Relaxed point defects in Cd2SnSiP4 (I-4)

Each is one defect in a periodic cell, named by the atoms that it adds and removes. Nearby atoms may have rearranged, and its site needn't be the most stable one. Unless it was free, the lattice is the bulk crystal's, which may come from another functional.

Ti in place of one Sn atom (Cd12P24Si6Sn5Ti), relaxed in HSE06:
48
Lattice="2.905 -8.7151 -5.5242 2.905 8.7151 -5.5242 8.7151 -2.905 5.5242" pbc="T T T"
Cd 5.806 -2.848 -8.233
Cd 5.805 2.857 -8.226
P 4.233 -4.515 -6.996
P 7.344 -1.163 -6.934
P 4.253 1.176 -6.934
Sn 5.8 -5.822 -5.536
Cd 2.909 -2.878 -5.503
Cd 8.659 -2.889 -5.526
Ti 5.792 -0.005 -5.533
Cd 8.708 2.843 -5.5
Cd 2.929 2.917 -5.537
P 12.901 -4.229 -4.054
P 4.654 -1.557 -4.122
P 10.319 -1.565 -4.069
P 6.95 1.541 -4.123
P 4.523 -7.39 -4.044
P 7.091 -4.263 -4.045
P 4.5 4.283 -4.031
Si 5.821 -8.718 -2.768
Cd 8.73 -5.822 -2.771
Si 5.806 -2.937 -2.757
Si 11.601 -2.899 -2.772
Cd 2.957 -0.018 -2.826
Cd 8.663 0.014 -2.822
Si 5.791 2.927 -2.771
P 10.303 -10.011 -1.491
P 7.163 -7.43 -1.481
P 4.484 -4.216 -1.45
P 10.278 -4.198 -1.484
P 1.358 -1.616 -1.511
P 7.141 -1.625 -1.491
P 4.474 1.619 -1.49
P 10.27 1.607 -1.51
P 7.12 4.214 -1.475
Sn 8.735 -8.723 -0.01
Sn 2.909 -2.901 -0.008
Sn 8.706 -2.909 -0.012
Cd 0.019 -0.014 -0.013
Cd 5.813 0.002 -0.015
Sn 8.712 2.913 -0.018
P 10.031 -7.166 1.496
P 7.427 -4.499 1.469
P 4.2 -1.328 1.47
P 10.014 -1.339 1.46
P 7.44 1.326 1.46
Si 8.724 -5.824 2.749
Si 8.731 -0.005 2.748
Cd 5.813 -2.909 2.759

Ti in place of one Sn atom (Cd12P24Si6Sn5Ti, charge -1, atomic moments summing to 0.8 μB), relaxed in HSE06:
48
Lattice="2.905 -8.7151 -5.5242 2.905 8.7151 -5.5242 8.7151 -2.905 5.5242" pbc="T T T"
Cd 5.828 -2.838 -8.252
Cd 5.782 2.842 -8.228
P 4.236 -4.503 -7.005
P 7.356 -1.176 -6.995
P 4.236 1.192 -6.971
Cd 8.628 -2.857 -5.55
Sn 5.802 -5.808 -5.537
Cd 2.929 -2.861 -5.487
Ti 5.796 -0.01 -5.536
Cd 8.692 2.818 -5.473
Cd 2.947 2.888 -5.548
Sn 5.816 5.794 -5.532
Cd 2.916 8.705 -5.52
P 4.538 -7.386 -4.051
P 12.883 -4.221 -4.051
P 4.626 -1.569 -4.071
P 10.292 -1.558 -4.083
P 6.976 1.542 -4.075
P 7.087 -4.249 -4.042
P 4.506 4.264 -4.033
Si 5.832 -8.744 -2.79
Cd 8.724 -5.812 -2.772
Si 11.588 -2.867 -2.782
Cd 2.969 -0.035 -2.804
Cd 8.658 0.032 -2.813
Si 5.822 2.929 -2.765
Si 11.629 2.887 -2.765
Si 5.776 -2.944 -2.747
P 10.301 -10.004 -1.487
P 7.156 -7.43 -1.496
P 10.284 -4.195 -1.49
P 1.347 -1.621 -1.489
P 7.147 -1.646 -1.493
P 4.478 1.64 -1.487
P 10.28 1.604 -1.488
P 7.117 4.234 -1.454
P 4.482 -4.25 -1.44
Sn 8.719 -8.716 -0.011
Sn 8.713 -2.915 -0.007
Cd 5.83 0.005 -0.043
Sn 8.715 2.921 -0.021
P 4.225 -1.332 1.437
P 10.024 -7.156 1.483
P 7.43 -4.505 1.473
P 10.019 -1.345 1.473
P 7.443 1.33 1.458
Si 8.733 -0.002 2.748
Cd 5.813 -2.912 2.757

Ti in place of one Sn atom (Cd12P24Si6Sn5Ti, charge -2, atomic moments summing to 1.5 μB), relaxed in HSE06:
48
Lattice="2.905 -8.7151 -5.5242 2.905 8.7151 -5.5242 8.7151 -2.905 5.5242" pbc="T T T"
Cd 5.817 -0.011 -11.032
Cd 5.854 -2.839 -8.262
Si 8.736 -0.064 -8.32
Cd 5.763 2.821 -8.229
P 4.241 -4.505 -7.011
P 7.367 -1.2 -7.018
P 4.22 1.208 -6.977
Cd 8.623 -2.837 -5.568
Cd 2.944 2.868 -5.563
Sn 5.81 -5.806 -5.533
Cd 2.939 -2.877 -5.47
Ti 5.801 -0.007 -5.524
Sn 11.597 -0.002 -5.526
Cd 8.69 2.825 -5.454
Sn 5.818 5.773 -5.525
P 4.548 -7.393 -4.051
P 4.596 -1.594 -4.056
P 10.265 -1.558 -4.074
P 7.085 -4.237 -4.038
P 12.878 -4.213 -4.035
P 7.021 1.56 -4.049
P 4.515 4.235 -4.033
Cd 8.717 -5.803 -2.763
Si 11.585 -2.838 -2.775
Cd 2.985 -0.049 -2.794
Cd 8.652 0.044 -2.797
Si 5.865 2.928 -2.762
Si 11.629 2.885 -2.757
Cd 8.72 5.798 -2.764
Si 5.744 -2.95 -2.745
P 10.292 -9.998 -1.475
P 7.145 -7.436 -1.504
P 10.295 -4.194 -1.484
P 7.147 -1.664 -1.494
P 1.346 -1.629 -1.472
P 10.284 1.612 -1.467
P 4.491 1.654 -1.49
P 4.474 -4.274 -1.439
P 7.124 4.245 -1.431
Cd 5.84 0.007 -0.058
Sn 8.725 -2.912 -0.002
Sn 8.721 2.932 -0.013
P 4.246 -1.339 1.418
P 10.009 -7.16 1.481
P 7.444 -4.499 1.478
P 10.022 -1.344 1.492
P 7.442 1.332 1.462
Si 8.731 -0.002 2.755

Ti in place of one Sn atom (Cd12P24Si6Sn5Ti, charge +2), relaxed in HSE06:
48
Lattice="2.905 -8.7151 -5.5242 2.905 8.7151 -5.5242 8.7151 -2.905 5.5242" pbc="T T T"
Cd 5.813 -2.92 -8.348
Cd 5.816 2.882 -8.248
P 4.261 -4.488 -6.991
P 7.393 -1.295 -7.05
P 4.181 1.217 -7.038
Ti 5.833 0.022 -5.887
Cd 8.709 -3 -5.641
Sn 5.825 5.804 -5.504
Sn 5.737 -5.747 -5.41
P 10.293 -1.629 -4.169
P 12.898 -4.268 -4.105
P 4.531 4.176 -4.081
P 4.487 -7.397 -4.021
P 7.095 -4.151 -4.032
P 5.073 -0.862 -3.788
P 6.515 0.878 -3.765
Si 11.597 -2.917 -2.869
Si 5.814 -8.749 -2.818
Cd 8.696 -5.782 -2.775
Cd 8.803 -0.094 -2.772
Si 11.623 2.866 -2.759
Cd 8.691 5.805 -2.753
Si 5.962 -2.752 -2.692
Si 5.648 2.793 -2.696
Cd 2.836 0.051 -2.633
P 4.481 -4.073 -1.57
P 7.129 4.075 -1.581
P 10.299 -10.017 -1.494
P 7.151 -7.481 -1.504
P 10.252 -4.118 -1.497
P 1.332 -1.657 -1.465
P 10.27 1.576 -1.519
P 7.254 -1.564 -1.336
P 4.371 1.629 -1.303
Cd 6.109 -5.559 -0.314
Cd 11.34 -5.949 -0.229
Sn 8.73 -8.751 -0.021
Cd 11.617 -0.008 -0.029
Sn 8.697 2.865 -0.035
Sn 8.778 -2.883 0.104
Cd 5.832 0.031 0.061
P 10.01 -7.19 1.505
P 7.446 -4.475 1.518
P 4.217 -1.34 1.46
P 10.055 -1.291 1.529
P 7.434 1.36 1.514
Si 8.719 0.018 2.782
Cd 8.716 -2.912 5.509

Ti in place of one Sn atom (Cd12P24Si6Sn5Ti, charge +1, atomic moments summing to 0.8 μB), relaxed in HSE06:
48
Lattice="2.905 -8.7151 -5.5242 2.905 8.7151 -5.5242 8.7151 -2.905 5.5242" pbc="T T T"
Cd 5.836 -2.912 -8.36
Cd 5.805 2.875 -8.257
P 7.421 -1.314 -7.108
P 4.147 1.272 -7.092
P 4.266 -4.479 -6.998
Ti 5.796 -0.007 -5.93
Cd 8.686 -2.978 -5.668
Sn 5.825 5.778 -5.49
Cd 2.909 8.709 -5.521
Sn 5.737 -5.723 -5.399
P 10.267 -1.617 -4.186
P 12.881 -4.255 -4.094
P 4.538 4.144 -4.077
P 4.507 -7.394 -4.019
P 7.087 -4.124 -4.02
P 5.064 -0.876 -3.743
P 6.497 0.853 -3.746
Si 11.579 -2.879 -2.871
Si 5.833 -8.771 -2.83
Cd 8.689 -5.769 -2.786
Cd 8.775 -0.073 -2.785
Si 5.942 -2.734 -2.664
Si 5.669 2.755 -2.693
Si 11.625 2.863 -2.749
Cd 8.686 5.799 -2.749
Cd 2.868 0.034 -2.611
P 4.48 -4.096 -1.554
P 7.121 4.073 -1.571
P 10.298 -10.014 -1.485
P 7.169 -7.481 -1.525
P 10.243 -4.111 -1.511
P 10.269 1.573 -1.511
P 1.333 -1.665 -1.447
P 7.274 -1.578 -1.319
P 4.367 1.65 -1.278
Cd 6.088 -5.599 -0.296
Cd 11.372 -5.908 -0.231
Sn 8.728 -8.739 -0.016
Cd 5.847 0.036 0.038
Cd 11.614 -0.03 -0.032
Sn 8.701 2.877 -0.039
Sn 8.785 -2.895 0.119
P 4.245 -1.344 1.433
P 10.022 -7.163 1.489
P 7.442 -4.488 1.525
P 7.441 1.362 1.512
P 10.062 -1.306 1.554
Si 8.721 0.017 2.786
